Relaxed structures: I-42d CuAlSe2(110) on Pnma LaCrO3(100)

2 cells of CuAlSe2(110) on 2 of LaCrO3(100), with [1-10] along [010]; the film is strained by +0.1% and −1.8% in the plane and +0.6% along its normal. The learned potential PET-MAD placed the film on the substrate, for up to three pairs of terminations. DFT then relaxed up to 6 Å on each side of the interface, with the rest of the substrate held and the rest of the film rigid, and the same atoms of each slab alone.

The interface (24 Al, 28 Cr, 24 Cu, 28 La, 84 O and 48 Se atoms), relaxed in r2SCAN+rVV10:
236
Lattice="0 7.74 0 -11.0255 0 0 0 0 56" pbc="T T F"
O -7.242 0.079 6.813
O -1.729 0.079 6.813
O -7.247 3.79 6.811
O -1.734 3.79 6.811
O -10.614 1.936 7.649
O -5.102 1.936 7.649
La -8.11 5.806 7.67
La -2.597 5.806 7.67
Cr -5.652 0.075 7.85
Cr -0.139 0.075 7.85
Cr -5.654 3.796 7.849
Cr -0.141 3.796 7.849
O -5.657 5.802 7.832
O -0.144 5.802 7.832
La -8.211 1.937 7.877
La -2.698 1.937 7.877
O -9.491 4.082 8.929
O -3.978 4.082 8.929
O -9.492 7.529 8.927
O -3.979 7.529 8.927
O -6.68 0.261 9.443
O -1.167 0.261 9.443
O -6.682 3.605 9.442
O -1.169 3.605 9.442
La -10.937 5.804 10.378
La -5.424 5.804 10.378
Cr -8.266 0.011 10.535
Cr -2.753 0.011 10.535
O -8.622 1.934 10.531
O -3.109 1.934 10.531
Cr -8.266 3.859 10.536
Cr -2.753 3.859 10.536
O -7.916 5.805 10.512
O -2.403 5.805 10.512
La -5.513 1.935 10.724
La 0 1.935 10.724
O -9.762 4.156 11.789
O -4.25 4.156 11.789
O -9.762 7.452 11.789
O -4.249 7.452 11.789
O -7.022 0.288 12.073
O -1.509 0.288 12.073
O -7.022 3.582 12.073
O -1.509 3.582 12.073
La -8.296 5.805 13.197
La -2.783 5.805 13.197
Cr -5.513 0 13.309
Cr 0 0 13.309
O -10.642 1.935 13.266
O -5.129 1.935 13.266
Cr -5.513 3.87 13.309
Cr 0 3.87 13.309
La -8.243 1.935 13.42
La -2.73 1.935 13.42
O -5.897 5.805 13.351
O -0.384 5.805 13.351
O -9.516 4.158 14.544
O -4.004 4.158 14.544
O -9.516 7.452 14.544
O -4.004 7.452 14.544
O -6.76 0.288 14.808
O -1.247 0.288 14.808
O -6.76 3.582 14.808
O -1.247 3.582 14.808
La -10.999 5.805 15.932
La -5.486 5.805 15.932
Cr -8.269 0 16.044
Cr -2.756 0 16.044
O -8.653 1.935 16.001
O -3.14 1.935 16.001
Cr -8.269 3.87 16.044
Cr -2.756 3.87 16.044
O -7.885 5.805 16.087
O -2.372 5.805 16.087
La -5.539 1.935 16.155
La -0.026 1.935 16.155
O -9.778 4.158 17.279
O -4.266 4.158 17.279
O -9.778 7.452 17.279
O -4.266 7.452 17.279
O -7.022 0.288 17.543
O -1.509 0.288 17.543
O -7.022 3.582 17.543
O -1.509 3.582 17.543
O -10.642 1.935 18.736
O -5.129 1.935 18.736
La -8.296 5.805 18.667
La -2.783 5.805 18.667
Cr -5.513 0 18.779
Cr 0 0 18.779
Cr -5.513 3.87 18.779
Cr 0 3.87 18.779
O -5.897 5.805 18.822
O -0.384 5.805 18.822
La -8.243 1.935 18.89
La -2.73 1.935 18.89
O -9.486 4.126 19.967
O -3.983 4.141 19.997
O -9.498 7.482 19.993
O -3.97 7.476 19.969
O -6.746 0.244 20.313
O -1.234 0.24 20.311
O -6.746 3.624 20.309
O -1.236 3.644 20.313
O -3.11 1.939 21.427
La -5.517 5.806 21.379
La -0.034 5.815 21.379
Cr -8.287 0.002 21.532
Cr -2.786 0.014 21.516
O -8.618 1.938 21.45
Cr -8.298 3.876 21.51
Cr -2.772 3.862 21.537
La -5.566 1.927 21.618
La -0.03 1.953 21.593
O -7.953 5.806 21.56
O -2.474 5.811 21.615
O -9.9 4.109 22.598
O -4.395 7.592 22.602
O -4.334 4.043 22.696
O -9.849 7.491 22.687
O -1.643 0.268 23.139
O -7.165 3.64 23.14
O -7.174 0.251 23.157
O -1.647 3.603 23.159
O -5.816 5.81 23.933
O -10.675 1.939 23.978
O -0.347 5.819 24.035
Cr -11.021 0.009 24.134
O -5.307 1.945 24.092
Cr -5.523 3.919 24.136
Cr -10.957 3.891 24.163
La -8.331 5.804 24.153
La -2.791 5.811 24.172
Cr -5.463 7.7 24.171
La -8.377 1.946 24.435
La -2.951 1.931 24.403
O -9.373 3.999 25.253
O -3.869 7.603 25.252
O -4.051 4.009 25.483
O -9.548 7.601 25.478
Se -0.972 1.759 26.794
Cu -10.63 3.731 26.811
Cu -5.144 7.619 26.822
Se -6.622 5.739 26.863
Se -6.427 1.981 26.959
Al -4.996 4.031 26.979
Se -1.002 5.746 26.971
Al -10.489 7.643 26.974
Cu -2.28 1.82 28.79
Al -7.827 1.911 28.914
Se -9.294 3.804 28.872
Se -3.667 3.795 28.928
Cu -7.82 5.698 28.898
Al -2.325 5.767 28.949
Se -9.181 7.679 28.948
Se -3.776 7.676 28.869
Se -6.49 1.902 30.891
Se -1.015 1.9 30.867
Al -10.622 3.819 30.872
Cu -5.081 3.831 30.869
Se -6.495 5.755 30.9
Se -0.965 5.781 30.906
Cu -10.61 7.733 30.877
Al -5.105 7.695 30.869
Cu -7.859 1.905 32.864
Al -2.358 1.907 32.862
Se -9.267 3.844 32.853
Se -3.758 3.837 32.872
Al -7.87 5.777 32.862
Cu -2.346 5.774 32.864
Se -9.271 7.707 32.872
Se -3.755 7.714 32.853
Se -1.002 1.902 34.837
Cu -10.616 3.841 34.842
Al -5.114 3.842 34.845
Se -6.514 5.772 34.837
Al -10.627 7.712 34.845
Cu -5.103 7.711 34.842
Se -6.511 1.91 34.855
Se -0.998 5.78 34.855
Al -7.87 1.907 36.827
Cu -2.346 1.905 36.828
Se -9.271 3.837 36.837
Se -3.755 3.844 36.818
Cu -7.859 5.774 36.828
Al -2.358 5.777 36.827
Se -9.267 7.714 36.818
Se -3.758 7.707 36.837
Se -6.514 1.902 38.801
Se -0.998 1.91 38.819
Al -10.627 3.842 38.81
Cu -5.103 3.841 38.807
Se -6.511 5.78 38.819
Se -1.002 5.772 38.801
Cu -10.616 7.711 38.807
Al -5.114 7.712 38.81
Cu -7.859 1.905 40.793
Al -2.358 1.907 40.791
Se -9.267 3.844 40.782
Se -3.758 3.837 40.801
Al -7.87 5.777 40.791
Cu -2.346 5.774 40.793
Se -9.271 7.707 40.801
Se -3.755 7.714 40.782
Se -6.511 1.91 42.784
Se -1.002 1.902 42.765
Cu -10.616 3.841 42.771
Al -5.114 3.842 42.774
Se -6.514 5.772 42.765
Se -0.998 5.78 42.784
Al -10.627 7.712 42.774
Cu -5.103 7.711 42.771
Se -9.281 3.839 44.747
Se -3.724 3.859 44.747
Se -9.236 7.729 44.747
Se -3.769 7.709 44.747
Al -7.85 1.939 44.76
Cu -2.331 1.893 44.804
Cu -7.844 5.763 44.804
Al -2.337 5.809 44.76
Se -0.923 1.805 46.745
Se -6.426 1.956 46.67
Al -10.657 3.803 46.735
Se -6.436 5.675 46.745
Se -0.913 5.826 46.67
Al -5.145 7.673 46.735
Cu -4.74 3.776 46.957
Cu -10.253 7.646 46.957
Cu -8.299 1.82 48.065
Al -2.874 2.072 48.064
Cu -2.786 5.69 48.065
Al -8.387 5.942 48.064
Se -3.837 0.012 48.701
Se -9.35 3.882 48.701
Se -9.283 0.014 49.12
Se -3.77 3.884 49.12

The strained slab of I-42d CuAlSe2(110) alone (24 Al, 24 Cu and 48 Se atoms), relaxed in r2SCAN+rVV10:
96
Lattice="0 7.74 0 -11.0255 0 0 0 0 35.84" pbc="T T F"
Se -1.137 1.981 6.606
Se -6.65 5.851 6.606
Se -6.699 1.981 7.016
Se -1.187 5.85 7.016
Cu -0.143 3.79 7.648
Cu -5.656 7.661 7.647
Al -0.233 0.173 7.677
Al -5.746 4.044 7.678
Cu -2.11 1.867 8.766
Cu -7.623 5.738 8.766
Al -8.006 1.897 8.989
Se -3.787 3.764 8.987
Al -2.493 5.766 8.989
Se -9.3 7.634 8.987
Se -3.789 0.047 9.057
Se -9.301 3.917 9.057
Cu -5.199 3.856 10.932
Cu -10.711 7.726 10.932
Al -5.207 0.033 10.981
Se -6.641 1.938 10.984
Se -1.084 1.95 10.98
Al -10.72 3.903 10.981
Se -6.597 5.82 10.98
Se -1.128 5.808 10.984
Se -3.865 0.005 12.954
Cu -7.969 1.936 12.965
Al -2.468 1.938 12.963
Se -9.377 3.875 12.954
Se -3.868 3.868 12.973
Al -7.98 5.809 12.963
Cu -2.457 5.806 12.965
Se -9.381 7.738 12.973
Al -10.737 0.003 14.946
Cu -5.213 0.002 14.943
Se -1.112 1.934 14.937
Cu -10.726 3.872 14.943
Al -5.224 3.873 14.946
Se -6.624 5.804 14.937
Se -6.621 1.941 14.956
Se -1.108 5.811 14.956
Se -9.377 0.005 16.919
Al -7.98 1.938 16.927
Cu -2.457 1.936 16.929
Se -9.381 3.868 16.938
Se -3.865 3.875 16.919
Cu -7.969 5.806 16.929
Al -2.468 5.809 16.927
Se -3.868 7.738 16.938
Cu -10.726 0.002 18.908
Al -5.224 0.003 18.91
Se -6.624 1.934 18.902
Se -1.109 1.941 18.92
Al -10.737 3.873 18.91
Cu -5.213 3.872 18.908
Se -6.621 5.811 18.92
Se -1.112 5.804 18.902
Se -3.865 0.005 20.883
Cu -7.969 1.936 20.894
Al -2.468 1.938 20.892
Se -9.377 3.875 20.883
Se -3.868 3.868 20.902
Al -7.98 5.809 20.892
Cu -2.457 5.806 20.894
Se -9.381 7.738 20.902
Al -10.737 0.003 22.875
Cu -5.213 0.002 22.872
Se -6.621 1.941 22.884
Se -1.112 1.934 22.866
Cu -10.726 3.872 22.872
Al -5.224 3.873 22.875
Se -6.624 5.804 22.866
Se -1.109 5.811 22.884
Se -9.347 0.02 24.848
Se -3.879 0.001 24.848
Se -9.392 3.87 24.848
Se -3.834 3.89 24.848
Cu -2.441 1.924 24.905
Al -7.96 1.971 24.861
Cu -7.954 5.794 24.905
Al -2.447 5.84 24.861
Se -1.034 1.836 26.846
Se -6.536 1.988 26.771
Al -10.767 3.834 26.836
Se -6.546 5.706 26.846
Se -1.023 5.858 26.771
Al -5.255 7.704 26.836
Cu -4.85 3.807 27.058
Cu -10.363 7.677 27.058
Cu -8.409 1.851 28.166
Al -2.985 2.103 28.165
Cu -2.896 5.721 28.166
Al -8.497 5.973 28.165
Se -3.947 0.043 28.802
Se -9.46 3.913 28.802
Se -9.393 0.045 29.221
Se -3.88 3.915 29.221

The interface (24 Al, 28 Cr, 24 Cu, 28 La, 84 O and 48 Se atoms), relaxed in r2SCAN+rVV10:
236
Lattice="0 7.74 0 -11.0255 0 0 0 0 56" pbc="T T F"
O -9.042 0.02 6.722
O -3.529 0.02 6.722
O -7.248 3.854 6.766
O -1.735 3.854 6.766
Cr -10.666 0.042 7.709
Cr -5.154 0.042 7.709
O -10.831 1.935 7.71
O -5.318 1.935 7.71
O -5.726 5.967 7.675
O -0.213 5.967 7.675
La -8.234 2.012 7.801
La -2.722 2.012 7.801
Cr -5.687 3.875 7.786
Cr -0.174 3.875 7.786
La -8.141 5.902 7.754
La -2.628 5.902 7.754
O -9.522 4.112 8.749
O -4.009 4.112 8.749
O -6.968 0.247 9.093
O -1.455 0.247 9.093
O -9.764 7.555 9.331
O -4.251 7.555 9.331
O -6.679 3.708 9.412
O -1.166 3.708 9.412
La -11.001 5.82 10.424
La -5.488 5.82 10.424
Cr -8.286 0.041 10.521
Cr -2.773 0.041 10.521
O -8.64 1.991 10.454
O -3.128 1.991 10.454
Cr -8.258 3.875 10.531
Cr -2.745 3.875 10.531
O -7.957 5.811 10.51
O -2.445 5.811 10.51
La -5.548 1.873 10.562
La -0.035 1.873 10.562
O -9.789 4.157 11.714
O -4.277 4.157 11.714
O -9.722 7.46 11.863
O -4.209 7.46 11.863
O -7.022 0.288 12.024
O -1.509 0.288 12.024
O -7.022 3.582 12.024
O -1.509 3.582 12.024
La -8.296 5.805 13.149
La -2.783 5.805 13.149
O -10.642 1.935 13.217
O -5.129 1.935 13.217
Cr -5.513 0 13.26
Cr 0 0 13.26
Cr -5.513 3.87 13.26
Cr 0 3.87 13.26
O -5.897 5.805 13.303
O -0.384 5.805 13.303
La -8.243 1.935 13.371
La -2.73 1.935 13.371
O -9.516 4.158 14.496
O -4.004 4.158 14.496
O -9.516 7.452 14.496
O -4.004 7.452 14.496
O -6.76 0.288 14.759
O -1.247 0.288 14.759
O -6.76 3.582 14.759
O -1.247 3.582 14.759
La -10.999 5.805 15.884
La -5.486 5.805 15.884
Cr -8.269 0 15.995
Cr -2.756 0 15.995
O -8.653 1.935 15.952
O -3.14 1.935 15.952
Cr -8.269 3.87 15.995
Cr -2.756 3.87 15.995
O -7.885 5.805 16.038
O -2.372 5.805 16.038
La -5.539 1.935 16.106
La -0.026 1.935 16.106
O -9.778 4.158 17.231
O -4.266 4.158 17.231
O -9.778 7.452 17.231
O -4.266 7.452 17.231
O -7.022 0.288 17.494
O -1.509 0.288 17.494
O -7.022 3.582 17.494
O -1.509 3.582 17.494
La -8.296 5.805 18.619
La -2.783 5.805 18.619
Cr -5.513 0 18.73
Cr 0 0 18.73
O -10.642 1.935 18.687
O -5.129 1.935 18.687
Cr -5.513 3.87 18.73
Cr 0 3.87 18.73
La -8.243 1.935 18.841
La -2.73 1.935 18.841
O -5.897 5.805 18.773
O -0.384 5.805 18.773
O -9.464 4.12 19.925
O -3.978 4.118 19.941
O -9.556 7.48 20.004
O -4.078 7.459 20.03
O -1.332 0.271 20.115
O -6.774 0.249 20.21
O -1.231 3.588 20.249
O -6.715 3.623 20.273
O -8.573 1.925 21.398
Cr -2.755 3.858 21.45
La -11.004 5.844 21.392
La -5.502 5.82 21.409
O -2.412 5.777 21.447
Cr -2.731 7.704 21.428
O -3.086 1.912 21.467
La -0.007 1.894 21.503
Cr -8.257 3.856 21.451
O -7.946 5.787 21.526
Cr -8.25 7.729 21.468
La -5.555 1.918 21.579
O -9.871 3.985 22.565
O -4.323 4.084 22.633
O -1.288 0.173 22.688
O -9.682 7.566 22.771
O -4.063 7.457 22.888
O -7.011 0.245 22.956
O -7.055 3.597 23.066
O -1.595 3.672 23.063
O -0.193 5.767 23.946
O -5.122 1.908 24.033
La -2.728 1.824 24.097
O -10.897 1.915 24.078
La -8.494 1.882 24.134
Cr -10.925 3.871 24.142
La -8.314 5.758 24.068
O -5.807 5.766 24.087
La -2.672 5.751 24.061
Cr -5.404 3.848 24.157
Cr -5.47 7.712 24.219
Cr -0.051 7.68 24.195
O -9.304 3.931 25.145
O -1.808 7.681 25.126
O -3.829 3.918 25.384
O -9.445 7.581 25.443
Se -6.98 1.658 26.77
Cu -8.358 3.643 26.89
Al -3.188 3.9 27.016
Se -1.439 5.433 26.998
Se -7.156 5.756 27.028
Cu -2.472 7.557 26.954
Al -8.634 7.682 26.983
Se -1.641 2.06 27.114
Se -4.217 7.62 28.785
Cu -5.795 1.711 28.86
Se -9.763 3.777 28.899
Al -5.773 5.769 28.939
Al -0.239 1.931 29.021
Se -4.523 3.756 28.959
Cu -0.219 5.655 29.001
Se -9.957 7.681 28.963
Se -7.084 1.841 30.897
Al -8.464 3.801 30.905
Cu -3.062 3.804 30.855
Se -1.617 5.71 30.935
Se -7.109 5.778 30.924
Cu -8.541 7.69 30.887
Al -2.988 7.666 30.881
Se -1.632 1.888 30.953
Cu -0.241 1.849 32.884
Al -5.742 1.851 32.882
Se -9.858 3.788 32.873
Se -4.342 3.781 32.892
Cu -5.753 5.719 32.884
Al -0.23 5.721 32.882
Se -9.855 7.651 32.892
Se -4.345 7.658 32.873
Se -7.098 1.847 34.856
Se -1.589 1.854 34.875
Cu -8.51 3.785 34.862
Al -2.986 3.786 34.865
Se -7.101 5.724 34.875
Se -1.585 5.717 34.856
Al -8.498 7.656 34.865
Cu -2.997 7.655 34.862
Cu -5.753 1.849 36.848
Al -0.23 1.851 36.846
Se -4.345 3.788 36.838
Al -5.742 5.721 36.846
Cu -0.241 5.719 36.848
Se -9.858 7.658 36.838
Se -9.855 3.781 36.857
Se -4.342 7.651 36.857
Se -1.585 1.847 38.821
Se -7.101 1.854 38.839
Al -8.498 3.786 38.83
Cu -2.997 3.785 38.827
Se -7.098 5.717 38.821
Se -1.589 5.724 38.839
Cu -8.51 7.655 38.827
Al -2.986 7.656 38.83
Cu -0.241 1.849 40.813
Al -5.742 1.851 40.811
Se -9.858 3.788 40.802
Se -4.342 3.781 40.821
Cu -5.753 5.719 40.813
Al -0.23 5.721 40.811
Se -9.855 7.651 40.821
Se -4.345 7.658 40.802
Se -7.098 1.847 42.785
Se -1.589 1.854 42.804
Cu -8.51 3.785 42.791
Al -2.986 3.786 42.794
Se -7.101 5.724 42.804
Se -1.585 5.717 42.785
Al -8.498 7.656 42.794
Cu -2.997 7.655 42.791
Cu -5.769 1.837 44.824
Al -0.25 1.883 44.78
Se -9.844 3.784 44.767
Se -4.376 3.803 44.767
Cu -0.256 5.707 44.824
Al -5.763 5.753 44.78
Se -9.889 7.673 44.767
Se -4.331 7.654 44.767
Se -1.674 1.901 46.69
Se -7.187 5.771 46.69
Se -7.176 1.749 46.765
Al -8.468 3.747 46.755
Se -1.664 5.619 46.765
Al -2.955 7.617 46.755
Cu -3.36 3.72 46.977
Cu -8.873 7.59 46.977
Cu -10.827 1.764 48.085
Al -5.226 2.016 48.084
Cu -5.314 5.635 48.085
Al -10.738 5.886 48.084
Se -9.776 3.826 48.721
Se -4.263 7.696 48.721
Se -4.33 3.828 49.14
Se -9.843 7.698 49.14
